Relaxed structures from a DFT study of these cases:
- MoO2Cl2 adsorbed on a full inhibitor layer of aniline (bound by aniline + OH* → C6H6N* + H2O; 4.2 per nm²), less one molecule per cell, on amorphous HfO2 with 6.7 OH per nm²
- the reaction [C6H6N]* + MoO2Cl2 → Cl* + [C6H6N]MoO2Cl at a full inhibitor layer of aniline (bound by aniline + OH* → C6H6N* + H2O; 4.2 per nm²), less one molecule per cell, on amorphous HfO2 with 6.7 OH per nm²
- the reaction O-H* + MoO2Cl2 → O-MoO2Cl* + HCl at a full inhibitor layer of aniline (bound by aniline + OH* → C6H6N* + H2O; 4.2 per nm²), less one molecule per cell, on amorphous HfO2 with 6.7 OH per nm²
- the reaction MoO2Cl2 → MoO2Cl* + Cl* at a full inhibitor layer of aniline (bound by aniline + OH* → C6H6N* + H2O; 4.2 per nm²) on amorphous HfO2 with 6.7 OH per nm²
- the reaction O-H* + MoO2Cl2 → O-MoO2Cl* + HCl at a full inhibitor layer of aniline (bound by aniline + OH* → C6H6N* + H2O; 4.2 per nm²) on amorphous HfO2 with 6.7 OH per nm²
- MoO2Cl2 adsorbed on a full inhibitor layer of aniline (bound by aniline + OH* → C6H6N* + H2O; 4.2 per nm²) on amorphous HfO2 with 6.7 OH per nm²
- the reaction [C6H6N]* + MoO2Cl2 → Cl* + [C6H6N]MoO2Cl at a full inhibitor layer of aniline (bound by aniline + OH* → C6H6N* + H2O; 4.2 per nm²) on amorphous HfO2 with 6.7 OH per nm²

They can include metastable forms and reference structures, such as a clean host or a free molecule. Learned potentials proposed many of the starting structures, and made any amorphous part.

A slab (C24Cl2H34Hf28MoN4O61), relaxed in r2SCAN+rVV10 with the first 49 atoms held:
154
Lattice="11.0452 0 0 -0.3012 10.8186 0 0 0 30" pbc="T T F"
H 3.936 6.808 6
O 4.147 7.473 6.655
H 0.503 1.544 7.021
H 2.618 3.776 7.005
O 1.034 0.885 7.479
O 1.971 3.436 7.627
H 6.892 8.544 7.691
O 1.544 9.102 7.87
O 9.528 8.735 8.066
Hf 3.057 7.979 8.209
H 4.377 10.627 8.22
O 2.018 6.307 8.3
O 4.565 9.685 8.312
O 6.901 8.257 8.61
Hf -0.088 9.996 8.559
O 10.165 4.413 8.75
Hf 2.333 1.742 8.914
O 4.261 1.958 8.916
Hf 1.026 4.792 8.981
H 6.879 6.044 8.958
O 9.872 0.572 9.287
O 6.962 5.309 9.578
O 7.571 2.533 9.751
Hf 8.725 8.243 9.782
O 1.72 0.124 9.932
Hf 5.617 9.168 10.042
O 1.548 3.061 10.13
Hf 8.717 4.309 10.109
O 3.958 7.954 10.117
Hf 5.618 2.347 10.356
O 9.403 6.454 10.389
O 10.53 9.066 10.431
O 5.564 0.263 10.567
Hf 8.797 1.012 10.78
O 7.66 9.826 10.836
O 0.983 5.385 10.872
O 5.046 4.194 10.951
O 6.887 7.56 10.973
O 9.74 2.813 11.216
Hf 6.206 5.764 11.69
O 1.466 8.172 11.661
Hf 0.733 10.249 11.7
Hf -0.152 6.857 11.828
Hf 0.517 3.438 11.92
O 7.726 4.499 11.956
O 4.279 2.079 12.061
O 6.846 1.814 12.203
Hf 3.387 7.977 12.179
O 5.192 9.052 12.168
O 9.953 0.175 12.258
O 0.986 1.474 12.322
O 4.162 6.108 12.337
O 10.252 5.04 12.531
O 2.81 10.172 12.545
Hf 5.158 0.294 12.648
Hf 4.012 3.996 12.718
O 9.395 8.093 12.791
Hf 7.366 8.684 12.769
O 2.102 3.852 13.211
O 6.712 6.874 13.468
O 6.679 10.449 13.537
Hf 7.449 3.111 13.606
O 5.718 4.22 13.63
O 0.438 9.916 13.706
O 0.42 6.822 13.925
Hf 10.775 1.074 13.968
O -0.063 3.177 14.122
O 8.846 1.732 14.249
O 2.964 8.116 14.267
O 4.412 0.202 14.536
Hf 10.175 5.121 14.493
Hf 10.15 8.61 14.741
Hf 2.241 10.108 14.743
O 8.254 4.699 14.761
O 7.917 8.735 14.884
O 1.605 1.224 15.041
H 5.754 4.851 14.956
O 6.542 1.898 15.071
Hf 7.928 0.141 15.185
Hf 1.827 3.308 15.21
O 3.003 5.182 15.199
O 9.625 10.532 15.343
Hf 7.466 6.643 15.396
O 3.829 2.882 15.468
O 9.48 6.803 15.524
Hf 1.9 6.91 15.532
O 0.919 8.707 15.841
O 0.608 5.029 15.886
O 5.867 5.291 15.874
Hf 4.957 1.366 16.115
O 6.621 0.067 16.795
N 3.244 10.472 16.827
Hf 4.181 4.782 16.877
O 3.51 6.854 16.93
H 3.933 9.722 16.922
Cl 10.512 2.759 17.114
H 1.209 0.81 17.315
N 6.997 7.289 17.322
O 2.207 3.848 17.405
H 9.55 8.107 17.389
H 7.558 3.032 17.642
H 6.432 10.307 17.575
O 0.99 6.586 17.705
H 6.136 6.922 17.723
H 3.507 7.286 17.794
N 4.914 2.68 17.908
Mo 0.209 5.043 17.883
H 2.184 3.113 18.037
C 8.879 8.666 18.03
O 9.64 5.44 18.083
C 7.537 8.261 18.138
C 2.701 10.753 18.102
C 1.788 0.622 18.208
H 4.026 2.478 18.369
C 7.231 2.885 18.668
H 10.436 9.946 18.713
N 4.769 5.37 18.799
C 9.391 9.682 18.823
C 5.879 2.672 18.946
H 5.594 4.81 19.011
C 6.754 8.906 19.119
H 4.333 9.915 19.221
H 5.745 8.544 19.286
C 3.39 10.444 19.279
H 2.517 6.733 19.39
C 1.302 1.011 19.453
H 0.351 1.527 19.502
H 9.194 3.107 19.477
C 8.151 2.942 19.708
C 8.594 10.335 19.756
C 4.541 6.171 19.904
C 7.273 9.926 19.909
Cl 0.758 4.388 20.002
C 3.332 6.86 20.093
C 5.477 2.537 20.281
H 9.295 0.315 20.366
C 3.196 0.009 20.517
H 4.422 2.415 20.503
C 2.004 0.716 20.616
H 6.637 10.405 20.646
H 6.472 5.775 20.77
C 5.53 6.3 20.9
C 7.75 2.795 21.029
C 3.126 7.638 21.226
C 6.403 2.593 21.311
H 2.174 8.141 21.348
H 3.459 10.576 21.407
H 1.622 1.023 21.582
H 8.478 2.85 21.829
C 5.318 7.085 22.019
C 4.114 7.766 22.193
H 6.066 2.499 22.336
H 6.101 7.168 22.764
H 3.946 8.368 23.078

A slab (C24Cl2H34Hf28MoN4O61), relaxed in r2SCAN+rVV10 with the first 49 atoms held:
154
Lattice="11.0452 0 0 -0.3012 10.8186 0 0 0 30" pbc="T T F"
H 3.936 6.808 6
O 4.147 7.473 6.655
H 0.503 1.544 7.021
H 2.618 3.776 7.005
O 1.034 0.885 7.479
O 1.971 3.436 7.627
H 6.892 8.544 7.691
O 1.544 9.102 7.87
O 9.528 8.735 8.066
Hf 3.057 7.979 8.209
H 4.377 10.627 8.22
O 2.018 6.307 8.3
O 4.565 9.685 8.312
O 6.901 8.257 8.61
Hf -0.088 9.996 8.559
O 10.165 4.413 8.75
Hf 2.333 1.742 8.914
O 4.261 1.958 8.916
Hf 1.026 4.792 8.981
H 6.879 6.044 8.958
O 9.872 0.572 9.287
O 6.962 5.309 9.578
O 7.571 2.533 9.751
Hf 8.725 8.243 9.782
O 1.72 0.124 9.932
Hf 5.617 9.168 10.042
O 1.548 3.061 10.13
Hf 8.717 4.309 10.109
O 3.958 7.954 10.117
Hf 5.618 2.347 10.356
O 9.403 6.454 10.389
O 10.53 9.066 10.431
O 5.564 0.263 10.567
Hf 8.797 1.012 10.78
O 7.66 9.826 10.836
O 0.983 5.385 10.872
O 5.046 4.194 10.951
O 6.887 7.56 10.973
O 9.74 2.813 11.216
Hf 6.206 5.764 11.69
O 1.466 8.172 11.661
Hf 0.733 10.249 11.7
Hf -0.152 6.857 11.828
Hf 0.517 3.438 11.92
O 7.726 4.499 11.956
O 4.279 2.079 12.061
O 6.846 1.814 12.203
Hf 3.387 7.977 12.179
O 5.192 9.052 12.168
O 9.962 0.185 12.265
O 0.998 1.494 12.349
O 4.169 6.137 12.351
O 10.291 5.046 12.601
O 2.784 10.19 12.573
Hf 5.153 0.307 12.663
Hf 4.039 3.945 12.789
O 9.405 8.1 12.816
Hf 7.375 8.698 12.764
O 2.064 4.09 13.148
O 6.739 6.9 13.479
O 6.69 10.464 13.518
Hf 7.442 3.164 13.584
O 5.791 4.386 13.595
O 0.423 9.898 13.737
O 0.411 6.859 13.94
Hf 10.756 1.066 13.985
O -0.042 3.15 14.195
O 8.833 1.776 14.305
O 2.984 8.088 14.252
O 4.444 0.073 14.585
O 3.869 2.808 14.617
Hf 10.262 5.15 14.587
O 8.293 4.734 14.783
Hf 10.128 8.62 14.774
Hf 2.231 10.1 14.767
O 6.439 1.944 14.946
O 7.919 8.744 14.886
O 1.583 1.213 15.035
H 5.646 4.979 15.004
Hf 1.899 3.338 15.059
Hf 7.852 0.204 15.181
O 3.182 5.167 15.341
Hf 7.467 6.666 15.373
Hf 1.916 6.853 15.414
O 9.581 10.548 15.378
O 9.485 6.825 15.614
O 0.781 4.997 15.846
Hf 4.743 1.579 15.94
O 5.776 5.407 15.926
O 0.956 8.607 15.896
H 7.705 3.792 16.537
O 6.46 0.22 16.704
O 2.986 2.992 16.929
N 3.072 10.689 16.866
H 3.813 10.007 17.045
H 0.966 0.997 17.103
Hf 4.154 4.902 17.054
O 3.33 6.913 17.117
N 6.834 7.419 17.256
H 5.824 7.408 17.374
H 6.26 10.507 17.516
N 5.4 2.985 17.636
C 7.791 3.543 17.581
H 2.526 2.654 17.718
H 9.847 4.149 17.707
H 9.432 7.729 17.767
H 3.142 7.368 17.945
C 2.625 0.029 18.059
C 1.397 0.71 18.052
C 7.393 8.324 18.127
C 8.994 3.742 18.246
C 6.672 3.057 18.26
C 8.787 8.416 18.301
H 4.77 2.608 18.35
Cl 1.833 4.966 18.813
H 5.512 9.051 18.869
C 6.591 9.177 18.913
C 0.718 0.978 19.232
H 10.82 1.51 19.183
C 9.333 9.321 19.196
H 5.595 4.729 19.305
N 4.723 5.268 19.274
H 10.409 9.357 19.312
H 3.73 9.833 19.343
C 2.793 10.379 19.293
C 6.819 2.711 19.609
C 9.117 3.452 19.602
C 7.147 10.083 19.806
O 3.369 2.563 19.939
C 8.526 10.173 19.948
H 5.973 2.295 20.147
H 10.049 3.639 20.123
C 4.943 6.372 20.15
H 7.065 6.045 20.237
C 8.023 2.917 20.272
H 2.857 6.938 20.301
H 6.494 10.712 20.4
C 1.22 0.552 20.454
C 2.101 10.645 20.468
H 9.266 0.064 20.637
Mo 3.297 4.116 20.593
C 6.23 6.607 20.646
C 3.866 7.093 20.675
H 8.094 2.67 21.326
H 0.704 0.785 21.378
H 2.519 10.32 21.413
O 1.941 4.229 21.597
C 6.429 7.51 21.672
C 4.079 7.987 21.724
H 7.433 7.681 22.041
Cl 4.941 4.049 22.193
C 5.351 8.196 22.229
H 3.228 8.496 22.157
H 5.507 8.888 23.048
